Relaxed crystal structures

ZnAl3Sb4 (P-43m), relaxed in r2SCAN+rVV10:
{"group": "P-43m", "cell": {"a": 6.128}, "sites": [["Zn", "1a", 0, 0, 0], ["Al", "3c", 0, 0.5, 0.5], ["Sb", "4e", 0.2472, 0.2472, 0.2472]]}

CdIn3Sb4 (P-43m), relaxed in r2SCAN+rVV10:
{"group": "P-43m", "cell": {"a": 6.502}, "sites": [["Cd", "1a", 0, 0, 0], ["In", "3c", 0, 0.5, 0.5], ["Sb", "4e", 0.248, 0.248, 0.248]]}

ZnIn4Sb5 (I-4), relaxed in r2SCAN+rVV10:
{"group": "I-4", "cell": {"a": 10.131, "c": 6.434}, "sites": [["Zn", "2a", 0, 0, 0], ["In", "8g", 0.3994, 0.2041, 0.004], ["Sb", "2c", 0, 0.5, 0.25], ["Sb", "8g", 0.1895, 0.0951, 0.2346]]}

Al5GeSb4 (I-4), relaxed in r2SCAN+rVV10:
{"group": "I-4", "cell": {"a": 9.577, "c": 6.097}, "sites": [["Ge", "2a", 0, 0, 0], ["Sb", "8g", 0.3991, 0.2028, 0.0025], ["Al", "2c", 0, 0.5, 0.25], ["Al", "8g", 0.1878, 0.0944, 0.2337]]}

MgAl4Sb5 (I-4), relaxed in r2SCAN+rVV10:
{"group": "I-4", "cell": {"a": 9.783, "c": 6.26}, "sites": [["Mg", "2a", 0, 0, 0], ["Al", "8g", 0.3988, 0.1973, 0.003], ["Sb", "2c", 0, 0.5, 0.25], ["Sb", "8g", 0.2051, 0.1036, 0.263]]}
